Relaxed structures: R-3m Sb2Te3(0001) on Fdd2 Sr3As4(010)

8 cells of Sb2Te3(0001) on 3 of Sr3As4(010), with [5-4-10] along [103]; the film is strained by +4.8% and +0.3% in the plane and −3.1% along its normal. The learned potential PET-MAD placed the film on the substrate, for up to three pairs of terminations. DFT then relaxed up to 6 Å on each side of the interface, with the rest of the substrate held and the rest of the film rigid, and the same atoms of each slab alone.

The interface (60 As, 48 Sb, 45 Sr and 72 Te atoms), relaxed in r2SCAN+rVV10:
225
Lattice="-8.9755 -7.4358 0 8.9755 -7.4358 0 0 0 64" pbc="T T F"
As -1.534 -9.898 6.738
As 4.449 -9.898 6.738
As 1.457 -2.462 6.738
Sr -4.499 -10.936 6.835
Sr 1.485 -10.936 6.835
Sr -1.507 -3.5 6.835
As -6.03 -6.141 7.955
As -0.046 -6.141 7.955
As 5.938 -6.141 7.955
As -6.018 -8.627 8.226
As -0.034 -8.627 8.226
As 5.949 -8.627 8.226
Sr -2.989 -7.5 8.303
Sr 2.995 -7.5 8.303
Sr 0.003 -0.064 8.303
As 1.413 -12.429 9.569
Sr -1.609 -11.172 9.646
Sr 4.375 -11.172 9.646
As -1.579 -4.994 9.569
As 4.405 -4.994 9.569
Sr 1.383 -3.736 9.646
As -3.116 -8.743 11.222
As 2.868 -8.743 11.222
Sr -6.155 -7.396 11.154
Sr -0.172 -7.396 11.154
Sr 5.812 -7.396 11.154
As -0.124 -1.307 11.222
As -1.482 -12.432 12.59
Sr -4.48 -11.154 12.633
Sr 1.504 -11.154 12.633
As -4.474 -4.996 12.59
As 1.51 -4.996 12.59
Sr -1.488 -3.718 12.633
As -1.482 -9.876 12.675
As 4.502 -9.876 12.675
As 1.51 -2.44 12.675
Sr -3.142 -7.468 14.115
Sr 2.841 -7.468 14.115
Sr 8.825 -7.468 14.115
As -6.093 -6.159 14.059
As -0.109 -6.159 14.059
As 5.874 -6.159 14.059
Sr -1.646 -11.186 15.623
Sr 4.337 -11.186 15.623
Sr 1.345 -3.75 15.623
As -4.597 -9.877 15.679
As 1.387 -9.877 15.679
As -1.605 -2.441 15.679
As 0.014 -13.593 17.063
As -2.978 -8.714 17.148
As 3.006 -8.714 17.148
Sr -5.976 -7.436 17.105
Sr 0.008 -7.436 17.105
Sr 5.991 -7.436 17.105
As -2.978 -6.158 17.063
As 3.006 -6.158 17.063
As 0.014 -1.278 17.148
As -1.605 -12.431 18.532
As -4.597 -4.995 18.532
As 1.387 -4.995 18.532
Sr 1.345 -11.122 18.588
Sr -1.646 -3.686 18.588
Sr 4.337 -3.686 18.588
Sr -3.142 -7.404 20.095
Sr 2.841 -7.404 20.095
Sr 8.825 -7.404 20.095
As -6.093 -8.713 20.152
As -0.109 -8.713 20.152
As 5.874 -8.713 20.152
As 1.51 -12.432 21.536
As -1.482 -4.996 21.536
As 4.502 -4.996 21.536
Sr -1.488 -11.154 21.578
As -4.474 -9.876 21.62
As 1.51 -9.876 21.62
Sr -4.48 -3.718 21.578
Sr 1.504 -3.718 21.578
As -1.482 -2.44 21.62
As -0.101 -13.577 23.014
Sr -0.149 -7.475 23.049
As -3.096 -6.149 23.005
As 2.88 -6.147 23.003
Sr -6.13 -7.474 23.057
Sr 5.81 -7.49 23.064
Sr 1.389 -11.087 24.508
Sr -1.566 -3.693 24.528
Sr 4.362 -3.717 24.543
As -1.568 -9.881 24.646
As 4.437 -9.91 24.678
As 1.446 -2.433 24.689
As 0.126 -6.187 25.884
As 6.007 -6.22 25.922
Sr -8.943 -7.41 26.026
Sr -2.888 -7.378 26.033
As -5.932 -6.188 25.962
Sr 3.04 -7.452 26.112
As -5.974 -8.669 26.213
As 0.009 -8.703 26.189
As 6.013 -8.709 26.2
As 1.525 -12.311 27.372
Sr -1.578 -11.313 27.449
As 4.487 -4.998 27.407
As -1.341 -4.945 27.358
Sr -4.326 -3.949 27.46
Sr 1.552 -3.807 27.59
Te -7.299 -6.157 29.886
Te -2.956 -6.229 29.916
Te 6.257 -6.139 29.925
Te -5.022 -9.862 30.008
Te 1.637 -6.173 30.042
Te -0.58 -2.348 29.961
Te 3.79 -9.779 30.13
Te -0.536 -9.84 30.152
Sb -5.042 -7.389 31.622
Sb 8.392 -7.339 31.59
Sb -2.759 -11.113 31.706
Sb 3.88 -7.239 31.745
Sb -2.909 -3.621 31.719
Sb 1.661 -3.545 31.734
Sb 1.654 -11.149 31.763
Sb -0.603 -7.274 31.751
Te 6.146 -8.574 33.534
Te 1.65 -8.533 33.535
Te -0.582 -12.286 33.638
Te -2.823 -8.56 33.592
Te -5.034 -4.842 33.593
Te -0.617 -4.798 33.556
Te 3.896 -4.814 33.59
Te -7.309 -8.614 33.693
Sb 1.659 -13.441 35.553
Sb -5.073 -9.723 35.553
Sb -0.585 -9.723 35.553
Sb 3.903 -9.723 35.553
Sb -2.829 -6.006 35.553
Sb 1.659 -6.006 35.553
Sb 6.147 -6.006 35.553
Sb -0.585 -2.288 35.553
Te -2.828 -10.946 37.203
Te 1.66 -10.946 37.203
Te -5.072 -7.228 37.203
Te -0.584 -7.228 37.203
Te 3.904 -7.228 37.203
Te 8.391 -7.228 37.203
Te -2.828 -3.51 37.203
Te 1.66 -3.51 37.203
Te -0.582 -12.264 40.113
Te -7.314 -8.546 40.113
Te -2.826 -8.546 40.113
Te 1.662 -8.546 40.113
Te 6.149 -8.546 40.113
Te -5.07 -4.829 40.113
Te -0.582 -4.829 40.113
Te 3.906 -4.829 40.113
Sb 1.66 -13.486 41.764
Sb -5.071 -9.768 41.764
Sb -0.583 -9.769 41.764
Sb 3.904 -9.768 41.764
Sb -2.827 -6.051 41.764
Sb 1.66 -6.051 41.764
Sb 6.148 -6.051 41.764
Sb -0.583 -2.333 41.764
Te -2.827 -10.986 43.687
Te 1.661 -10.986 43.687
Te -5.071 -7.268 43.687
Te -0.583 -7.268 43.687
Te 3.905 -7.268 43.687
Te 8.392 -7.268 43.687
Te -2.827 -3.55 43.687
Te 1.661 -3.55 43.687
Sb -0.585 -12.202 45.61
Sb -7.316 -8.484 45.61
Sb -2.829 -8.484 45.61
Sb 1.659 -8.484 45.61
Sb 6.147 -8.484 45.61
Sb -5.073 -4.766 45.61
Sb -0.585 -4.766 45.61
Sb 3.903 -4.766 45.61
Te 1.66 -13.424 47.26
Te -5.072 -9.707 47.26
Te -0.584 -9.707 47.26
Te 3.903 -9.707 47.26
Te -2.828 -5.989 47.26
Te 1.66 -5.989 47.26
Te 6.147 -5.989 47.26
Te -0.584 -2.271 47.26
Te -2.826 -11.025 50.17
Te 1.662 -11.025 50.17
Te -5.07 -7.307 50.17
Te -0.582 -7.307 50.17
Te 3.906 -7.307 50.17
Te 8.393 -7.307 50.17
Te -2.826 -3.589 50.17
Te 1.662 -3.589 50.17
Sb -0.584 -12.247 51.821
Sb -7.315 -8.529 51.821
Sb -2.827 -8.529 51.821
Sb 1.66 -8.529 51.821
Sb 6.148 -8.529 51.821
Sb -5.071 -4.811 51.821
Sb -0.584 -4.811 51.821
Sb 3.904 -4.811 51.821
Te 1.662 -13.424 53.74
Te -5.07 -9.706 53.74
Te -0.582 -9.706 53.74
Te 3.906 -9.706 53.74
Te -2.826 -5.988 53.74
Te 1.662 -5.988 53.74
Te 6.15 -5.988 53.74
Te -0.582 -2.27 53.74
Sb -2.825 -10.9 55.674
Sb 1.663 -10.9 55.674
Sb -5.069 -7.182 55.674
Sb -0.581 -7.182 55.674
Sb 3.907 -7.182 55.674
Sb 8.394 -7.182 55.674
Sb -2.825 -3.464 55.674
Sb 1.663 -3.464 55.674
Te -0.578 -12.106 57.32
Te -7.309 -8.388 57.32
Te -2.821 -8.388 57.32
Te 1.666 -8.388 57.32
Te 6.154 -8.388 57.32
Te -5.065 -4.67 57.32
Te -0.578 -4.67 57.32
Te 3.91 -4.67 57.32

The strained slab of R-3m Sb2Te3(0001) alone (48 Sb and 72 Te atoms), relaxed in r2SCAN+rVV10:
120
Lattice="-8.9755 -7.4358 0 8.9755 -7.4358 0 0 0 40.32" pbc="T T F"
Te -5.063 -9.869 6.529
Te -0.573 -9.867 6.529
Te 3.914 -9.867 6.531
Te -7.304 -6.151 6.53
Te 6.159 -6.15 6.53
Te -2.818 -6.149 6.529
Te 1.67 -6.15 6.531
Te -0.574 -2.433 6.525
Sb -2.817 -11.065 8.171
Sb 1.671 -11.066 8.172
Sb -5.06 -7.35 8.173
Sb 8.402 -7.351 8.172
Sb -0.574 -7.347 8.173
Sb 3.915 -7.346 8.174
Sb -2.816 -3.63 8.172
Sb 1.67 -3.63 8.173
Te -0.573 -12.264 10.107
Te -7.305 -8.546 10.11
Te -2.818 -8.546 10.11
Te 1.669 -8.547 10.106
Te 6.159 -8.547 10.108
Te -5.061 -4.828 10.107
Te -0.575 -4.826 10.109
Te 3.915 -4.825 10.108
Sb 1.667 -13.437 12.028
Sb -5.064 -9.719 12.028
Sb -0.576 -9.719 12.028
Sb 3.911 -9.719 12.028
Sb -2.82 -6.001 12.028
Sb 1.667 -6.001 12.028
Sb 6.155 -6.001 12.028
Sb -0.576 -2.283 12.028
Te -2.82 -10.942 13.678
Te 1.668 -10.942 13.678
Te -5.064 -7.224 13.678
Te -0.576 -7.224 13.678
Te 3.912 -7.224 13.678
Te 8.4 -7.224 13.678
Te -2.82 -3.506 13.678
Te 1.668 -3.506 13.678
Te -0.574 -12.26 16.588
Te -7.305 -8.542 16.588
Te -2.818 -8.542 16.588
Te 1.67 -8.542 16.588
Te 6.158 -8.542 16.588
Te -5.061 -4.824 16.588
Te -0.574 -4.824 16.588
Te 3.914 -4.824 16.588
Sb 1.669 -13.482 18.239
Sb -5.063 -9.764 18.239
Sb -0.575 -9.764 18.239
Sb 3.913 -9.764 18.239
Sb -2.819 -6.046 18.239
Sb 1.669 -6.046 18.239
Sb 6.157 -6.046 18.239
Sb -0.575 -2.329 18.239
Te -2.818 -10.982 20.162
Te 1.669 -10.982 20.162
Te -5.062 -7.264 20.162
Te -0.575 -7.264 20.162
Te 3.913 -7.264 20.162
Te 8.401 -7.264 20.162
Te -2.819 -3.546 20.162
Te 1.669 -3.546 20.162
Sb -0.577 -12.198 22.085
Sb -7.308 -8.48 22.085
Sb -2.82 -8.48 22.085
Sb 1.667 -8.48 22.085
Sb 6.155 -8.48 22.085
Sb -5.064 -4.762 22.085
Sb -0.577 -4.762 22.085
Sb 3.911 -4.762 22.085
Te 1.668 -13.42 23.735
Te -5.064 -9.702 23.735
Te -0.576 -9.702 23.735
Te 3.912 -9.702 23.735
Te -2.82 -5.984 23.735
Te 1.668 -5.984 23.735
Te 6.156 -5.984 23.735
Te -0.576 -2.267 23.735
Te -2.818 -11.021 26.645
Te 1.67 -11.021 26.645
Te -5.061 -7.303 26.645
Te -0.574 -7.303 26.645
Te 3.914 -7.303 26.645
Te 8.402 -7.303 26.645
Te -2.817 -3.585 26.645
Te 1.67 -3.585 26.645
Sb -0.575 -12.243 28.296
Sb -7.307 -8.525 28.296
Sb -2.819 -8.525 28.296
Sb 1.669 -8.525 28.296
Sb 6.156 -8.525 28.296
Sb -5.063 -4.807 28.296
Sb -0.575 -4.807 28.296
Sb 3.913 -4.807 28.296
Te 1.67 -13.42 30.215
Te -5.061 -9.702 30.215
Te -0.574 -9.702 30.215
Te 3.914 -9.702 30.215
Te -2.817 -5.984 30.215
Te 1.67 -5.984 30.215
Te 6.158 -5.984 30.215
Te -0.574 -2.266 30.215
Sb -2.816 -10.896 32.149
Sb 1.671 -10.896 32.149
Sb -5.06 -7.178 32.149
Sb -0.573 -7.178 32.149
Sb 3.915 -7.178 32.149
Sb 8.403 -7.178 32.149
Sb -2.817 -3.46 32.149
Sb 1.671 -3.46 32.149
Te -0.569 -12.101 33.795
Te -7.301 -8.383 33.795
Te -2.813 -8.383 33.795
Te 1.675 -8.383 33.795
Te 6.162 -8.384 33.795
Te -5.057 -4.666 33.795
Te -0.569 -4.666 33.795
Te 3.919 -4.666 33.795
